Relaxed structures from a DFT study of an adlayer of CO on Si-terminated hexagonal MoSi2(10-11)

They can include metastable forms and reference structures, such as a clean host or a free molecule. Learned potentials proposed many of the starting structures, and made any amorphous part.

A slab (C14Mo18O14Si42), relaxed in rev-vdW-DF2 with the first 27 atoms held:
88
Lattice="10.3614 0 0 -1.1248 10.3002 0 0 0 22.5" pbc="T T F"
Si 4.466 0.665 6
Si 9.451 2.389 6.018
Si 7.545 4.098 6
Si 2.169 5.822 6.018
Si 0.262 7.532 6
Si 5.248 9.255 6.018
Si 1.502 1.751 6.596
Si 4.58 5.184 6.596
Si 7.659 8.617 6.596
Si 7.383 1.099 7.139
Mo 5.476 2.832 7.148
Si 0.1 4.532 7.139
Mo 8.555 6.265 7.148
Si 3.179 7.965 7.139
Mo 1.273 9.699 7.148
Mo 9.818 0.487 7.717
Mo 2.536 3.92 7.717
Mo 5.614 7.354 7.717
Si 3.408 1.566 8.296
Mo 8.417 3.292 8.287
Si 6.487 4.999 8.296
Mo 1.134 6.726 8.287
Si -0.796 8.433 8.296
Mo 4.213 10.159 8.287
Si 0.491 2.657 8.839
Si 3.57 6.09 8.839
Si 6.649 9.524 8.839
Si 4.452 3.809 9.344
Si 1.404 0.347 9.358
Si 6.37 2.102 9.382
Si 9.46 5.528 9.419
Si 7.543 7.229 9.353
Si 2.187 8.932 9.393
Si 8.803 1.408 10.018
Si 1.464 4.879 10.116
Si 4.579 8.326 10.091
Si 4.299 0.766 10.496
Si 7.378 4.325 10.498
Mo 5.455 5.984 10.484
Mo 8.557 9.344 10.518
Si 0.118 7.622 10.556
Mo 2.32 2.516 10.676
Mo 6.728 0.234 11.106
Mo 2.522 7.009 11.139
Mo 9.73 3.646 11.281
Si 0.269 1.051 11.691
Mo 5.329 3.14 11.748
Si 3.415 4.749 11.677
Mo 8.374 6.484 11.718
Mo 1.206 9.855 11.684
Si 6.514 8.194 11.889
Si 7.662 2.387 11.984
Si 3.645 9.26 12.327
Si 0.533 5.992 12.464
Si 6.189 5.388 12.697
Si 3.622 1.548 12.79
Si -0.889 8.623 12.769
Si 1.228 3.057 13.088
C 9.214 3.866 13.178
Si 8.155 0.482 13.293
Si 3.754 7.095 13.301
C 10.11 0.943 13.545
C 5.721 3.139 13.706
C 8.133 6.479 13.726
C 1.266 9.882 13.673
C 4.904 0.309 13.839
C 6.496 8.873 13.751
C 1.388 4.846 13.922
C 0.257 7.36 13.921
O 0.375 1.98 14.206
C 5.123 5.978 14.231
C 9.077 9.882 14.24
C 2.868 2.515 14.313
O 8.873 3.939 14.302
O 5.972 3.08 14.843
O 6.081 8.54 14.821
O 1.39 9.886 14.838
O 8.067 6.502 14.888
O 5.301 0.367 14.951
O 1.756 5.149 15.013
C 3.162 7.638 15.019
C 7.806 1.124 15.114
O 0.37 7.367 15.092
O 3.094 2.744 15.438
O 5.213 5.731 15.396
O 9.064 9.69 15.432
O 3.189 7.849 16.139
O 7.978 1.329 16.216

A slab (C14Mo18O14Si42), relaxed in rev-vdW-DF2 with the first 27 atoms held:
88
Lattice="10.3614 0 0 -1.1248 10.3002 0 0 0 22.5" pbc="T T F"
Si 4.466 0.665 6
Si 9.451 2.389 6.018
Si 7.545 4.098 6
Si 2.169 5.822 6.018
Si 0.262 7.532 6
Si 5.248 9.255 6.018
Si 1.502 1.751 6.596
Si 4.58 5.184 6.596
Si 7.659 8.617 6.596
Si 7.383 1.099 7.139
Mo 5.476 2.832 7.148
Si 0.1 4.532 7.139
Mo 8.555 6.265 7.148
Si 3.179 7.965 7.139
Mo 1.273 9.699 7.148
Mo 9.818 0.487 7.717
Mo 2.536 3.92 7.717
Mo 5.614 7.354 7.717
Si 3.408 1.566 8.296
Mo 8.417 3.292 8.287
Si 6.487 4.999 8.296
Mo 1.134 6.726 8.287
Si -0.796 8.433 8.296
Mo 4.213 10.159 8.287
Si 0.491 2.657 8.839
Si 3.57 6.09 8.839
Si 6.649 9.524 8.839
Si 4.455 3.8 9.339
Si 1.381 0.364 9.385
Si 6.387 2.094 9.389
Si 9.451 5.515 9.42
Si 7.552 7.239 9.358
Si 2.161 8.939 9.402
Si 8.796 1.439 10.044
Si 4.54 8.301 10.048
Si 1.479 4.893 10.088
Si 4.303 0.757 10.491
Si 7.388 4.265 10.545
Mo 5.461 5.963 10.456
Si 0.102 7.618 10.54
Mo 2.361 2.532 10.617
Mo 8.532 9.391 10.614
Mo 6.726 0.197 11.04
Mo 2.501 7.006 11.161
Mo 9.762 3.654 11.303
Mo 5.358 3.123 11.728
Si 3.448 4.752 11.667
Mo 8.351 6.461 11.712
Mo 1.155 9.876 11.714
Si 0.313 1.226 11.849
Si 6.343 8.034 11.775
Si 7.654 2.301 12.204
Si 3.638 9.293 12.338
Si 0.508 5.994 12.482
Si 6.119 5.388 12.694
Si 3.657 1.563 12.769
Si -0.759 8.524 12.782
Si 7.461 10.171 12.809
Si 1.619 3.336 12.881
C 9.37 3.948 13.228
Si 3.638 7.146 13.351
C 6.368 8.742 13.584
C 5.698 3.227 13.711
C 8.013 6.422 13.706
C 1.166 9.897 13.706
C 0.627 1.868 13.761
C 4.885 0.336 13.866
C 8.082 1.51 13.905
C 1.43 4.944 13.999
C 0.21 7.289 14.025
C 3.019 2.691 14.237
C 5.028 6.039 14.213
C 8.705 9.427 14.286
O 9.158 4.044 14.376
O 5.903 8.614 14.681
O 0.34 1.661 14.889
O 5.89 3.229 14.858
O 7.94 6.442 14.869
O 1.222 9.915 14.873
O 5.284 0.409 14.969
O 7.902 1.485 15.07
O 1.736 5.161 15.118
C 3.096 7.727 15.06
O 0.277 7.269 15.2
O 3.107 2.766 15.405
O 5.144 5.805 15.38
O 8.593 9.351 15.448
O 3.092 8.008 16.164

A slab (C15Mo18O15Si42), relaxed in rev-vdW-DF2 with the first 27 atoms held:
90
Lattice="10.3614 0 0 -1.1248 10.3002 0 0 0 22.5" pbc="T T F"
Si 4.466 0.665 6
Si 9.451 2.389 6.018
Si 7.545 4.098 6
Si 2.169 5.822 6.018
Si 0.262 7.532 6
Si 5.248 9.255 6.018
Si 1.502 1.751 6.596
Si 4.58 5.184 6.596
Si 7.659 8.617 6.596
Si 7.383 1.099 7.139
Mo 5.476 2.832 7.148
Si 0.1 4.532 7.139
Mo 8.555 6.265 7.148
Si 3.179 7.965 7.139
Mo 1.273 9.699 7.148
Mo 9.818 0.487 7.717
Mo 2.536 3.92 7.717
Mo 5.614 7.354 7.717
Si 3.408 1.566 8.296
Mo 8.417 3.292 8.287
Si 6.487 4.999 8.296
Mo 1.134 6.726 8.287
Si -0.796 8.433 8.296
Mo 4.213 10.159 8.287
Si 0.491 2.657 8.839
Si 3.57 6.09 8.839
Si 6.649 9.524 8.839
Si 1.383 0.352 9.379
Si 6.382 2.089 9.384
Si 4.468 3.792 9.354
Si 9.462 5.513 9.376
Si 7.546 7.226 9.369
Si 2.174 8.939 9.399
Si 8.792 1.439 10.025
Si 4.583 8.291 10.034
Si 1.528 4.877 10.055
Si 4.312 0.761 10.492
Si 7.392 4.188 10.525
Mo 5.478 5.931 10.535
Si 0.113 7.612 10.52
Mo 2.366 2.526 10.639
Mo 8.524 9.374 10.621
Mo 6.733 0.203 11.067
Mo 9.812 3.629 11.072
Mo 2.541 7.03 11.11
Mo 5.308 3.015 11.688
Mo 8.377 6.44 11.666
Mo 1.136 9.875 11.711
Si 0.274 1.206 11.836
Si 3.46 4.751 11.79
Si 6.36 8.068 11.853
Si 7.749 2.386 12.274
Si 0.409 5.81 12.259
Si 3.615 9.293 12.277
Si 8.626 0.023 12.839
Si 3.5 1.555 12.774
Si 1.263 3.41 12.811
Si 6.461 5.081 12.769
Si -0.688 8.44 12.799
Si 4.046 7.107 13.144
C 2.548 4.62 13.58
C 0.334 2.004 13.737
C 5.312 3.071 13.693
C 8.231 6.52 13.672
C 6.445 8.891 13.657
C 1.157 9.769 13.702
C 4.853 0.263 13.811
C 7.821 3.738 13.78
C 0.457 7.021 13.839
C 5.395 5.985 14.168
C 8.795 9.443 14.259
C 2.817 2.169 14.451
O 2.768 5.081 14.669
O 5.992 8.733 14.749
O -0.103 1.84 14.83
O 8.236 6.539 14.837
O 5.22 0.318 14.928
O 5.363 3.068 14.859
O 8.209 3.791 14.888
C 3.416 7.657 14.878
O 1.243 9.701 14.866
O 0.761 6.98 14.978
O 5.516 5.883 15.347
O 8.772 9.375 15.431
O 2.696 2.214 15.593
C 7.736 1.066 15.896
O 3.351 7.87 15.994
C 0.349 4.385 16.172
O 7.697 1.18 17.022
O 0.223 4.471 17.295

A slab (C15Mo18O15Si42), relaxed in rev-vdW-DF2 with the first 27 atoms held:
90
Lattice="10.3614 0 0 -1.1248 10.3002 0 0 0 22.5" pbc="T T F"
Si 4.466 0.665 6
Si 9.451 2.389 6.018
Si 7.545 4.098 6
Si 2.169 5.822 6.018
Si 0.262 7.532 6
Si 5.248 9.255 6.018
Si 1.502 1.751 6.596
Si 4.58 5.184 6.596
Si 7.659 8.617 6.596
Si 7.383 1.099 7.139
Mo 5.476 2.832 7.148
Si 0.1 4.532 7.139
Mo 8.555 6.265 7.148
Si 3.179 7.965 7.139
Mo 1.273 9.699 7.148
Mo 9.818 0.487 7.717
Mo 2.536 3.92 7.717
Mo 5.614 7.354 7.717
Si 3.408 1.566 8.296
Mo 8.417 3.292 8.287
Si 6.487 4.999 8.296
Mo 1.134 6.726 8.287
Si -0.796 8.433 8.296
Mo 4.213 10.159 8.287
Si 0.491 2.657 8.839
Si 3.57 6.09 8.839
Si 6.649 9.524 8.839
Si 4.489 3.781 9.343
Si 7.554 7.223 9.348
Si 1.387 0.358 9.377
Si 6.391 2.068 9.378
Si 9.456 5.497 9.375
Si 2.167 8.94 9.393
Si 8.794 1.44 10.026
Si 1.516 4.866 10.03
Si 4.574 8.295 10.014
Si 4.317 0.726 10.495
Si 7.399 4.179 10.518
Si 0.095 7.614 10.505
Mo 5.436 5.935 10.592
Mo 8.527 9.38 10.623
Mo 2.372 2.508 10.673
Mo 6.734 0.174 11.058
Mo 9.832 3.623 11.09
Mo 2.501 7.018 11.106
Mo 8.346 6.423 11.646
Mo 5.351 2.958 11.678
Si 3.466 4.606 11.702
Mo 1.146 9.856 11.701
Si 0.299 1.222 11.822
Si 6.46 8.124 11.774
Si 0.375 5.844 12.238
Si 7.78 2.345 12.281
Si 3.599 9.204 12.286
Si 3.587 1.485 12.793
Si 6.551 4.972 12.79
Si 4.455 6.907 12.83
Si -0.733 8.483 12.775
Si 8.631 0.05 12.864
Si 1.282 3.486 12.877
C 3.08 5.716 13.119
C 6.452 8.866 13.613
C 0.391 1.986 13.693
C 5.371 2.993 13.674
C 8.203 6.508 13.652
C 1.151 9.735 13.695
C 4.839 0.15 13.829
C 7.921 3.687 13.799
C 0.357 7.09 13.813
C 5.506 5.924 14.238
C 8.776 9.461 14.268
O 2.589 5.515 14.381
C 2.933 2.061 14.514
C 1.631 4.515 14.522
O 6.019 8.645 14.702
O -0.029 1.779 14.789
O 5.454 2.971 14.841
O 8.187 6.535 14.818
O 5.234 0.171 14.94
O 8.391 3.765 14.873
O 1.234 9.659 14.857
O 0.583 7.089 14.969
O 5.38 5.73 15.391
O 8.75 9.335 15.435
O 1.078 4.344 15.567
O 2.84 2.022 15.654
C 7.74 1.027 15.911
C 3.389 7.838 15.978
O 7.667 1.129 17.037
O 3.299 7.879 17.106

A slab (C15Mo18O15Si42), relaxed in rev-vdW-DF2 with the first 27 atoms held:
90
Lattice="10.3614 0 0 -1.1248 10.3002 0 0 0 22.5" pbc="T T F"
Si 4.466 0.665 6
Si 9.451 2.389 6.018
Si 7.545 4.098 6
Si 2.169 5.822 6.018
Si 0.262 7.532 6
Si 5.248 9.255 6.018
Si 1.502 1.751 6.596
Si 4.58 5.184 6.596
Si 7.659 8.617 6.596
Si 7.383 1.099 7.139
Mo 5.476 2.832 7.148
Si 0.1 4.532 7.139
Mo 8.555 6.265 7.148
Si 3.179 7.965 7.139
Mo 1.273 9.699 7.148
Mo 9.818 0.487 7.717
Mo 2.536 3.92 7.717
Mo 5.614 7.354 7.717
Si 3.408 1.566 8.296
Mo 8.417 3.292 8.287
Si 6.487 4.999 8.296
Mo 1.134 6.726 8.287
Si -0.796 8.433 8.296
Mo 4.213 10.159 8.287
Si 0.491 2.657 8.839
Si 3.57 6.09 8.839
Si 6.649 9.524 8.839
Si 1.392 0.356 9.368
Si 6.379 2.074 9.382
Si 4.471 3.789 9.368
Si 9.458 5.507 9.382
Si 7.549 7.222 9.368
Si 2.176 8.941 9.382
Si 8.789 1.437 10.024
Si 1.507 4.87 10.024
Si 4.586 8.304 10.024
Si 4.311 0.744 10.515
Si 7.39 4.178 10.515
Si 0.107 7.611 10.515
Mo 2.364 2.509 10.619
Mo 5.443 5.942 10.619
Mo 8.521 9.376 10.619
Mo 6.735 0.19 11.077
Mo 9.814 3.623 11.077
Mo 2.531 7.057 11.077
Mo 5.326 2.995 11.68
Mo 8.405 6.428 11.68
Mo 1.123 9.862 11.68
Si 0.308 1.249 11.817
Si 3.387 4.682 11.817
Si 6.466 8.116 11.816
Si 7.761 2.366 12.278
Si 0.479 5.8 12.278
Si 3.558 9.233 12.278
Si 8.654 0.042 12.831
Si 3.527 1.573 12.794
Si 1.371 3.476 12.831
Si 6.606 5.007 12.793
Si 4.45 6.909 12.831
Si -0.677 8.441 12.794
C 0.278 2.045 13.662
C 5.303 3.046 13.686
C 3.358 5.478 13.662
C 8.382 6.48 13.686
C 6.436 8.911 13.661
C 1.099 9.913 13.687
C 4.77 0.253 13.81
C 7.848 3.687 13.809
C 0.566 7.12 13.81
C 2.628 2.573 14.242
C 5.707 6.007 14.242
C 8.785 9.441 14.241
O -0.152 1.915 14.761
O 2.927 5.348 14.761
O 6.005 8.781 14.76
O 5.15 0.284 14.923
O 5.357 3.045 14.851
O 8.229 3.717 14.923
O 8.435 6.479 14.851
O 0.946 7.15 14.924
O 1.153 9.912 14.852
O 2.605 2.516 15.415
O 5.683 5.95 15.415
O 8.762 9.383 15.415
C 7.706 1.054 15.937
C 0.423 4.487 15.947
C 3.5 7.922 15.951
O 7.659 1.138 17.066
O 0.374 4.564 17.076
O 3.456 7.995 17.081

A slab (C15Mo18O15Si42), relaxed in rev-vdW-DF2 with the first 27 atoms held:
90
Lattice="10.3614 0 0 -1.1248 10.3002 0 0 0 22.5" pbc="T T F"
Si 4.466 0.665 6
Si 9.451 2.389 6.018
Si 7.545 4.098 6
Si 2.169 5.822 6.018
Si 0.262 7.532 6
Si 5.248 9.255 6.018
Si 1.502 1.751 6.596
Si 4.58 5.184 6.596
Si 7.659 8.617 6.596
Si 7.383 1.099 7.139
Mo 5.476 2.832 7.148
Si 0.1 4.532 7.139
Mo 8.555 6.265 7.148
Si 3.179 7.965 7.139
Mo 1.273 9.699 7.148
Mo 9.818 0.487 7.717
Mo 2.536 3.92 7.717
Mo 5.614 7.354 7.717
Si 3.408 1.566 8.296
Mo 8.417 3.292 8.287
Si 6.487 4.999 8.296
Mo 1.134 6.726 8.287
Si -0.796 8.433 8.296
Mo 4.213 10.159 8.287
Si 0.491 2.657 8.839
Si 3.57 6.09 8.839
Si 6.649 9.524 8.839
Si 1.383 0.355 9.371
Si 6.377 2.076 9.404
Si 4.471 3.798 9.367
Si 9.46 5.506 9.379
Si 7.548 7.22 9.379
Si 2.175 8.938 9.376
Si 8.799 1.435 10.035
Si 1.494 4.866 10.008
Si 4.605 8.279 9.994
Si 4.303 0.798 10.495
Si 7.393 4.19 10.513
Si 0.099 7.614 10.508
Mo 2.351 2.524 10.593
Mo 5.457 5.938 10.64
Mo 8.503 9.382 10.642
Mo 2.528 7.027 11.031
Mo 9.811 3.611 11.066
Mo 6.673 0.181 11.271
Mo 5.321 2.998 11.714
Mo 8.438 6.401 11.688
Mo 1.193 9.896 11.735
Si 0.328 1.254 11.841
Si 3.401 4.689 11.83
Si 6.506 8.067 11.854
Si 3.504 9.037 12.094
Si 7.832 2.438 12.297
Si 0.507 5.822 12.276
Si 3.342 1.753 12.692
Si 1.325 3.543 12.834
Si 6.623 4.995 12.814
Si -0.624 8.457 12.794
Si 4.453 6.928 12.877
Si 7.637 10.278 12.914
C 6.069 0.278 13.177
C 0.237 2.086 13.643
C 3.329 5.502 13.636
C 5.246 2.998 13.72
C 8.449 6.425 13.694
C 6.706 8.711 13.738
C 1.442 9.933 13.734
C 0.604 7.151 13.819
C 7.796 3.659 13.875
C 2.535 2.621 14.239
O 5.724 0.324 14.296
C 5.718 5.917 14.294
C 9.007 9.539 14.285
O 10.142 1.994 14.739
O 2.888 5.357 14.734
O 5.263 2.98 14.884
O 8.508 6.417 14.86
O 0.999 7.189 14.926
O 6.386 8.459 14.851
O 1.614 9.914 14.884
O 8.101 3.658 15.014
O 2.513 2.523 15.413
O 5.643 5.787 15.456
O 9.079 9.488 15.457
C 0.356 4.53 15.945
C 3.693 8.033 15.86
C 7.865 0.896 16.248
O 3.67 8.233 16.974
O 0.328 4.582 17.077
O 7.853 1.099 17.363

A slab (C15Mo18O15Si42), relaxed in rev-vdW-DF2 with the first 27 atoms held:
90
Lattice="10.3614 0 0 -1.1248 10.3002 0 0 0 22.5" pbc="T T F"
Si 4.466 0.665 6
Si 9.451 2.389 6.018
Si 7.545 4.098 6
Si 2.169 5.822 6.018
Si 0.262 7.532 6
Si 5.248 9.255 6.018
Si 1.502 1.751 6.596
Si 4.58 5.184 6.596
Si 7.659 8.617 6.596
Si 7.383 1.099 7.139
Mo 5.476 2.832 7.148
Si 0.1 4.532 7.139
Mo 8.555 6.265 7.148
Si 3.179 7.965 7.139
Mo 1.273 9.699 7.148
Mo 9.818 0.487 7.717
Mo 2.536 3.92 7.717
Mo 5.614 7.354 7.717
Si 3.408 1.566 8.296
Mo 8.417 3.292 8.287
Si 6.487 4.999 8.296
Mo 1.134 6.726 8.287
Si -0.796 8.433 8.296
Mo 4.213 10.159 8.287
Si 0.491 2.657 8.839
Si 3.57 6.09 8.839
Si 6.649 9.524 8.839
Si 1.378 0.36 9.378
Si 6.391 2.095 9.394
Si 4.467 3.791 9.358
Si 9.462 5.509 9.377
Si 7.551 7.229 9.36
Si 2.173 8.945 9.397
Si 4.572 8.296 10.028
Si 8.792 1.442 10.054
Si 1.517 4.882 10.06
Si 4.321 0.772 10.495
Si 7.39 4.203 10.527
Mo 5.469 5.94 10.521
Si 0.12 7.611 10.512
Mo 2.366 2.532 10.636
Mo 8.546 9.369 10.592
Mo 6.742 0.198 11.063
Mo 9.799 3.632 11.101
Mo 2.536 7.037 11.116
Mo 5.316 3.046 11.708
Mo 8.377 6.462 11.659
Mo 1.135 9.878 11.705
Si 3.451 4.756 11.783
Si 6.324 8.041 11.829
Si 0.267 1.199 11.855
Si 0.406 5.809 12.267
Si 3.62 9.306 12.281
Si 7.723 2.453 12.383
Si 6.419 5.15 12.749
Si 3.502 1.575 12.772
Si 1.287 3.4 12.808
Si -0.643 8.427 12.799
Si 7.496 10.211 12.787
Si 3.966 7.124 13.194
C 2.576 4.582 13.592
C 6.425 8.826 13.648
C 0.382 1.996 13.744
C 5.334 3.113 13.713
C 8.197 6.636 13.654
C 1.165 9.777 13.694
C 4.835 0.267 13.82
C 7.852 3.988 13.818
C 0.447 6.999 13.855
C 7.944 1.349 14.055
C 5.365 6.024 14.174
C 8.827 9.434 14.253
C 2.861 2.207 14.451
O 2.784 5.097 14.661
O 5.978 8.737 14.749
O -0.037 1.85 14.849
O 8.176 6.706 14.817
O 5.163 0.312 14.948
O 5.406 3.106 14.877
O 8.247 4.07 14.914
C 3.378 7.679 14.932
O 1.239 9.707 14.859
O 0.736 6.946 15
O 7.615 1.249 15.175
O 5.498 5.915 15.352
O 8.755 9.437 15.419
O 2.743 2.237 15.595
O 3.307 7.89 16.048
C 0.448 4.359 16.322
O 0.364 4.455 17.448

A slab (C15Mo18O15Si42), relaxed in rev-vdW-DF2 with the first 27 atoms held:
90
Lattice="10.3614 0 0 -1.1248 10.3002 0 0 0 22.5" pbc="T T F"
Si 4.466 0.665 6
Si 9.451 2.389 6.018
Si 7.545 4.098 6
Si 2.169 5.822 6.018
Si 0.262 7.532 6
Si 5.248 9.255 6.018
Si 1.502 1.751 6.596
Si 4.58 5.184 6.596
Si 7.659 8.617 6.596
Si 7.383 1.099 7.139
Mo 5.476 2.832 7.148
Si 0.1 4.532 7.139
Mo 8.555 6.265 7.148
Si 3.179 7.965 7.139
Mo 1.273 9.699 7.148
Mo 9.818 0.487 7.717
Mo 2.536 3.92 7.717
Mo 5.614 7.354 7.717
Si 3.408 1.566 8.296
Mo 8.417 3.292 8.287
Si 6.487 4.999 8.296
Mo 1.134 6.726 8.287
Si -0.796 8.433 8.296
Mo 4.213 10.159 8.287
Si 0.491 2.657 8.839
Si 3.57 6.09 8.839
Si 6.649 9.524 8.839
Si 1.383 0.357 9.379
Si 6.382 2.073 9.383
Si 4.461 3.789 9.36
Si 9.451 5.499 9.403
Si 7.552 7.229 9.364
Si 2.178 8.952 9.377
Si 8.801 1.417 10.043
Si 1.512 4.867 10.025
Si 4.573 8.311 10.006
Si 4.31 0.757 10.512
Si 7.374 4.231 10.5
Si 0.113 7.612 10.5
Mo 2.333 2.513 10.64
Mo 5.427 5.97 10.585
Mo 8.551 9.359 10.617
Mo 6.751 0.176 11.052
Mo 2.527 7.054 11.053
Mo 9.746 3.608 11.293
Mo 5.334 3.069 11.716
Mo 8.404 6.436 11.714
Mo 1.151 9.838 11.685
Si 3.372 4.705 11.827
Si 6.441 8.092 11.801
Si 0.336 1.201 11.859
Si 7.625 2.268 12.217
Si 0.582 5.87 12.296
Si 3.586 9.264 12.292
Si 6.418 5.199 12.69
Si 3.576 1.589 12.796
Si 4.377 6.981 12.847
Si -0.609 8.392 12.81
Si 7.555 10.202 12.81
Si 1.472 3.396 12.903
C 9.305 3.869 13.229
C 3.321 5.487 13.637
C 5.496 3.146 13.727
C 8.297 6.483 13.716
C 6.445 8.834 13.656
C 1.178 9.83 13.688
C 4.816 0.27 13.827
C 0.553 1.81 13.767
C 8.023 1.467 13.92
C 0.523 7.047 13.899
C 5.602 6.071 14.234
C 2.814 2.611 14.302
C 8.832 9.29 14.284
O 9.076 3.981 14.368
O 2.869 5.358 14.731
O 6.01 8.77 14.761
O 5.207 0.332 14.935
O 0.249 1.592 14.886
O 5.633 3.144 14.882
O 8.294 6.494 14.88
O 1.242 9.809 14.853
O 0.809 7.026 15.042
O 7.786 1.435 15.077
O 5.583 5.981 15.407
O 8.729 9.259 15.446
O 2.869 2.546 15.472
C 3.441 7.934 15.906
C 0.749 4.406 16.698
O 3.394 8.007 17.035
O 1.05 4.734 17.74

A slab (C15Mo18O15Si42), relaxed in rev-vdW-DF2 with the first 27 atoms held:
90
Lattice="10.3614 0 0 -1.1248 10.3002 0 0 0 22.5" pbc="T T F"
Si 4.466 0.665 6
Si 9.451 2.389 6.018
Si 7.545 4.098 6
Si 2.169 5.822 6.018
Si 0.262 7.532 6
Si 5.248 9.255 6.018
Si 1.502 1.751 6.596
Si 4.58 5.184 6.596
Si 7.659 8.617 6.596
Si 7.383 1.099 7.139
Mo 5.476 2.832 7.148
Si 0.1 4.532 7.139
Mo 8.555 6.265 7.148
Si 3.179 7.965 7.139
Mo 1.273 9.699 7.148
Mo 9.818 0.487 7.717
Mo 2.536 3.92 7.717
Mo 5.614 7.354 7.717
Si 3.408 1.566 8.296
Mo 8.417 3.292 8.287
Si 6.487 4.999 8.296
Mo 1.134 6.726 8.287
Si -0.796 8.433 8.296
Mo 4.213 10.159 8.287
Si 0.491 2.657 8.839
Si 3.57 6.09 8.839
Si 6.649 9.524 8.839
Si 1.39 0.366 9.372
Si 6.38 2.085 9.37
Si 4.453 3.803 9.352
Si 9.465 5.516 9.414
Si 7.559 7.22 9.352
Si 2.159 8.953 9.408
Si 8.794 1.405 9.961
Si 1.513 4.918 10.122
Si 4.558 8.288 10.059
Si 4.285 0.801 10.541
Si 7.368 4.257 10.507
Mo 5.464 5.949 10.478
Mo 2.366 2.559 10.649
Si 0.125 7.635 10.552
Mo 8.5 9.374 10.623
Mo 6.707 0.189 11.01
Mo 9.707 3.587 11.211
Mo 2.55 7.076 11.2
Mo 5.417 3.052 11.697
Mo 8.397 6.424 11.702
Si 6.444 8.059 11.706
Mo 1.1 9.934 11.706
Si 3.483 4.676 11.844
Si 0.212 1.147 11.86
Si 7.712 2.184 12.04
Si 3.52 9.302 12.217
Si 0.543 5.964 12.445
Si 6.225 5.355 12.688
Si 1.241 3.327 12.756
Si -0.751 8.512 12.794
Si 8.548 0.032 12.911
Si 3.578 1.76 12.947
C 9.19 3.778 13.131
Si 3.543 6.708 13.532
C 6.246 8.81 13.452
C 5.937 3.074 13.637
C 8.167 6.387 13.708
C 1.157 9.913 13.71
C 4.814 0.286 13.754
C 0.586 1.866 13.82
C 3.025 4.865 13.79
C 0.318 7.257 13.934
C 1.519 4.772 14.048
O 8.898 3.793 14.264
C 5.301 6.079 14.289
C 8.657 9.401 14.268
O 5.73 8.612 14.524
C 3.345 2.678 14.724
O 6.242 2.999 14.762
O 3.631 4.056 14.775
O 5.243 0.268 14.853
O 0.359 1.614 14.944
O 8.151 6.384 14.871
O 1.236 9.832 14.87
O 0.479 7.257 15.107
O 1.056 4.806 15.187
C 3.11 7.421 15.327
O 5.556 5.942 15.443
O 8.585 9.219 15.428
O 3.273 2.071 15.75
C 7.87 0.982 15.853
O 3.227 7.79 16.391
O 7.739 1.185 16.959

A slab (C16Mo18O16Si42), relaxed in rev-vdW-DF2 with the first 27 atoms held:
92
Lattice="10.3614 0 0 -1.1248 10.3002 0 0 0 22.5" pbc="T T F"
Si 4.466 0.665 6
Si 9.451 2.389 6.018
Si 7.545 4.098 6
Si 2.169 5.822 6.018
Si 0.262 7.532 6
Si 5.248 9.255 6.018
Si 1.502 1.751 6.596
Si 4.58 5.184 6.596
Si 7.659 8.617 6.596
Si 7.383 1.099 7.139
Mo 5.476 2.832 7.148
Si 0.1 4.532 7.139
Mo 8.555 6.265 7.148
Si 3.179 7.965 7.139
Mo 1.273 9.699 7.148
Mo 9.818 0.487 7.717
Mo 2.536 3.92 7.717
Mo 5.614 7.354 7.717
Si 3.408 1.566 8.296
Mo 8.417 3.292 8.287
Si 6.487 4.999 8.296
Mo 1.134 6.726 8.287
Si -0.796 8.433 8.296
Mo 4.213 10.159 8.287
Si 0.491 2.657 8.839
Si 3.57 6.09 8.839
Si 6.649 9.524 8.839
Si 4.461 3.809 9.332
Si 1.381 0.363 9.381
Si 6.372 2.096 9.394
Si 9.46 5.527 9.417
Si 7.55 7.24 9.355
Si 2.15 8.918 9.392
Si 8.794 1.444 10
Si 1.474 4.891 10.098
Si 4.539 8.281 10.072
Si 4.246 0.743 10.472
Si 7.403 4.256 10.517
Mo 5.475 5.957 10.459
Mo 2.373 2.548 10.621
Si 0.104 7.657 10.553
Mo 8.471 9.41 10.646
Mo 6.595 0.198 11.151
Mo 9.75 3.642 11.243
Mo 2.521 6.981 11.214
Mo 5.433 3.115 11.747
Si 3.5 4.721 11.676
Mo 8.397 6.449 11.695
Si 6.436 8.059 11.75
Mo 1.132 9.907 11.732
Si 0.294 1.252 11.878
Si 7.784 2.229 12.118
Si 3.446 9.073 12.296
Si 0.455 6.048 12.497
Si 3.543 1.683 12.678
Si 6.238 5.374 12.665
Si -0.807 8.578 12.799
Si 8.649 0.05 12.943
Si 1.635 3.387 12.905
C 6.174 0.375 13.103
C 9.111 3.771 13.128
Si 3.437 6.608 13.526
C 6.524 8.658 13.595
C 0.576 1.961 13.735
C 5.849 3.147 13.717
C 8.192 6.398 13.7
C 1.157 10.091 13.739
C 0.914 4.831 13.999
C 0.311 7.451 13.988
O 5.97 0.565 14.241
C 3.025 2.858 14.211
O 8.716 3.792 14.233
C 5.213 5.865 14.232
C 3.566 8.449 14.215
C 8.756 9.578 14.344
O 6.165 8.379 14.693
O 0.199 1.837 14.853
O 6.038 3.135 14.862
O 8.189 6.38 14.865
O 1.192 10.197 14.896
O 0.532 7.488 15.145
O 0.637 4.759 15.155
C 2.797 6.13 15.296
O 3.488 8.944 15.289
O 3.157 2.915 15.383
O 5.473 5.753 15.392
O 8.748 9.4 15.506
C 8.044 1.327 16.361
O 2.899 6.176 16.427
O 8.206 1.739 17.404
C 4.572 0.935 17.525
O 3.592 0.533 17.931
